Relaxed structures: I4/mmm In(101) on P63/mmc Pt2Si3(0001)

4 cells of In(101) on 3 of Pt2Si3(0001), with [1-1-1] along [1-100]; the film is strained by +2.2% and +1.6% in the plane and −3.1% along its normal. The learned potential PET-MAD placed the film on the substrate, for up to three pairs of terminations. DFT then relaxed up to 6 Å on each side of the interface, with the rest of the substrate held and the rest of the film rigid, and the same atoms of each slab alone.

The interface (In20Pt12Si18), relaxed in r2SCAN+rVV10:
50
Lattice="0 6.7595 0 -5.8539 -3.3798 0 0 0 35.84" pbc="T T F"
Si -3.909 0.006 6.573
Si -0.006 0.005 6.573
Si -1.958 3.385 6.573
Pt -1.958 -1.121 7.365
Pt -3.909 2.259 7.365
Pt -0.006 2.259 7.365
Si -3.909 -2.249 8.312
Si -1.957 1.131 8.312
Si -0.006 4.511 8.312
Si -5.852 -1.129 9.865
Si -3.9 2.251 9.865
Si -1.949 5.631 9.865
Pt -5.852 1.125 10.715
Pt -1.949 1.125 10.715
Pt -3.9 4.504 10.715
Si -3.936 0.01 12.018
Si -1.982 3.386 12.015
Si -0.044 0.012 12.166
Pt -3.917 -2.201 13.426
Pt -2.087 1.179 13.425
Pt -0.08 4.468 13.432
Si -1.956 -1.065 14.275
Si -0.067 2.197 14.256
Si -4.033 2.308 14.26
Si -3.762 -2.166 15.901
Si -2.172 1.245 15.895
Si -0.026 4.321 15.908
Pt -0.04 2.025 16.641
Pt -4.125 2.366 16.643
Pt -1.793 -0.989 16.668
In -3.972 -0.238 18.252
In -1.763 3.543 18.284
In -0.83 0.465 18.872
In -4.194 2.407 19.441
In -0.807 2.312 21.309
In -0.654 5.334 21.422
In -3.402 0.503 21.504
In -3.732 4.326 21.506
In -5.33 -2.903 24.056
In -2.404 -1.213 24.056
In -5.33 0.477 24.056
In -2.404 2.167 24.056
In -4.363 -1.208 26.605
In -1.436 0.482 26.605
In -4.363 2.172 26.605
In -1.436 3.861 26.605
In -3.392 0.498 29.252
In -0.465 2.188 29.252
In -3.392 3.877 29.252
In -0.465 5.567 29.252

The strained slab of I4/mmm In(101) alone (In20), relaxed in r2SCAN+rVV10:
20
Lattice="0 6.7595 0 -5.8539 -3.3798 0 0 0 24" pbc="T T F"
In -4.304 -1.039 6.814
In -1.376 0.649 6.812
In -4.304 2.339 6.813
In -1.377 4.029 6.813
In -3.343 0.631 9.428
In -0.415 2.319 9.428
In -3.343 4.01 9.428
In -0.416 5.699 9.428
In -5.3 -2.746 11.994
In -2.373 -1.056 11.994
In -5.3 0.634 11.994
In -2.373 2.324 11.994
In -4.333 -1.051 14.542
In -1.406 0.639 14.542
In -4.333 2.329 14.542
In -1.406 4.019 14.542
In -3.362 0.655 17.189
In -0.435 2.345 17.189
In -3.362 4.035 17.189
In -0.435 5.724 17.189

The interface (In20Pt12Si18), relaxed in r2SCAN+rVV10:
50
Lattice="0 6.7595 0 -5.8539 -3.3798 0 0 0 38.4" pbc="T T F"
Si -3.895 -2.232 7.697
Si -5.846 1.148 7.697
Si -1.943 1.148 7.697
Pt -5.846 -1.106 8.373
Pt -1.943 -1.106 8.373
Pt -3.894 2.274 8.373
Si -5.849 -3.364 9.619
Si -3.898 0.016 9.619
Si -1.946 3.395 9.619
Pt -1.96 -1.127 11.09
Pt -3.911 2.253 11.09
Pt -0.009 2.253 11.09
Si -3.91 -2.252 11.955
Si -1.959 1.127 11.955
Si -0.007 4.507 11.955
Si -5.843 -1.187 13.495
Si -3.894 2.192 13.503
Si -1.944 5.575 13.5
Pt -5.843 1.03 14.347
Pt -1.929 1.038 14.353
Pt -3.891 4.416 14.36
Si -5.849 -3.041 15.879
Si -3.911 0.335 15.868
Si -1.966 3.705 15.852
Pt -1.989 1.562 17.043
Pt -0.009 4.938 17.029
Pt -3.908 -1.826 17.068
Si -1.95 -0.717 17.911
Si -0.021 2.653 17.878
Si -3.938 2.642 17.956
In -0.764 4.462 19.928
In -3.951 -1.465 20.005
In -1.319 1.166 19.976
In -3.965 2.257 20.669
In -3.372 0.011 22.841
In -0.344 5.176 22.924
In -0.401 1.692 22.956
In -3.093 3.597 23.086
In -5.246 0.139 25.59
In -2.319 1.829 25.59
In -5.246 3.518 25.59
In -2.319 5.208 25.59
In -4.278 -1.546 28.139
In -1.351 0.144 28.139
In -4.278 1.834 28.139
In -1.351 3.524 28.139
In -3.308 0.16 30.785
In -0.381 1.849 30.785
In -3.308 3.539 30.785
In -0.381 5.229 30.785

The interface (In20Pt12Si18), relaxed in r2SCAN+rVV10:
50
Lattice="0 6.7595 0 -5.8539 -3.3798 0 0 0 35.84" pbc="T T F"
Pt -3.913 -2.249 6.528
Pt -1.962 1.131 6.528
Pt -0.01 4.511 6.528
Si -1.962 -1.123 7.125
Si -3.913 2.257 7.125
Si -0.011 2.257 7.125
Si -3.91 -2.246 8.859
Si -1.959 1.134 8.859
Si -0.007 4.514 8.859
Pt -1.959 -1.119 9.607
Pt -3.91 2.261 9.607
Pt -0.008 2.261 9.607
Si -3.908 0.006 10.966
Si -0.006 0.006 10.966
Si -1.957 3.386 10.966
Pt -1.96 -1.119 12.324
Pt -3.91 2.248 12.324
Pt -0.003 2.259 12.326
Si -3.911 -2.253 13.195
Si -1.957 1.135 13.202
Si -0.015 4.513 13.201
Si -1.966 -1.116 14.739
Si -3.916 2.252 14.739
Si -0.008 2.261 14.741
Pt -3.91 -2.245 15.642
Pt -1.967 1.135 15.655
Pt -0.011 4.508 15.654
Si -3.911 -0.004 16.626
Si 0 0.005 16.594
Si -1.967 3.388 16.637
In -1.385 1.416 18.701
In -3.961 3.673 18.746
In -0.651 4.866 18.727
In -4.008 -0.113 19.335
In -3.006 1.689 21.572
In -0.133 3.021 21.616
In -5.839 3.174 21.595
In -2.745 4.93 21.586
In -4.901 -1.888 24.207
In -1.974 -0.198 24.207
In -4.901 1.492 24.207
In -1.974 3.182 24.207
In -3.933 -0.193 26.755
In -1.006 1.497 26.755
In -3.933 3.187 26.755
In -1.006 4.877 26.755
In -2.962 1.513 29.403
In -0.035 3.203 29.403
In -2.962 4.893 29.403
In -0.035 6.582 29.403
